Relaxed structures: MoSeS on PtSSe

In the stack, the two sheets are strained by up to about 3% to share a cell.

The stack (Mo9Pt7S16Se16), relaxed in r2SCAN+rVV10:
48
Lattice="9.6309 0 0 -4.8155 8.3406 0 0 0 23.217" pbc="T T F"
S 4.128 0.794 7.018
S 0.688 1.985 7.017
S 6.88 3.178 7.017
S 3.439 4.368 7.017
S 0 5.56 7.016
S -3.441 6.752 7.016
S 2.753 7.944 7.017
Pt 0 0 8.229
Pt 6.192 1.193 8.225
Pt 2.753 2.383 8.226
Pt -0.688 3.575 8.226
Pt 5.503 4.765 8.224
Pt 2.064 5.956 8.225
Pt -1.376 7.149 8.225
Se 2.066 0.401 9.559
Se 8.255 1.588 9.562
Se 4.817 2.782 9.561
Se 1.374 3.969 9.558
Se -2.069 5.165 9.557
Se 4.129 6.351 9.56
Se 0.692 7.545 9.552
S 0.312 2.025 12.986
S 3.519 2.024 12.989
S 6.728 2.024 12.988
S -1.292 4.801 12.996
S 1.918 4.808 12.993
S 5.127 4.802 12.986
S -2.9 7.579 12.991
S 0.306 7.584 13.001
S 3.519 7.587 12.988
Mo 0.31 0.17 14.521
Mo 3.518 0.17 14.525
Mo 6.73 0.171 14.524
Mo -1.295 2.948 14.523
Mo 1.915 2.951 14.522
Mo 5.125 2.95 14.522
Mo -2.9 5.729 14.524
Mo 0.311 5.73 14.527
Mo 3.522 5.732 14.523
Se 0.31 2.023 16.227
Se 3.52 2.024 16.227
Se 6.73 2.023 16.227
Se -1.295 4.803 16.229
Se 1.916 4.804 16.229
Se 5.126 4.804 16.227
Se -2.901 7.584 16.228
Se 0.31 7.584 16.23
Se 3.521 7.584 16.227
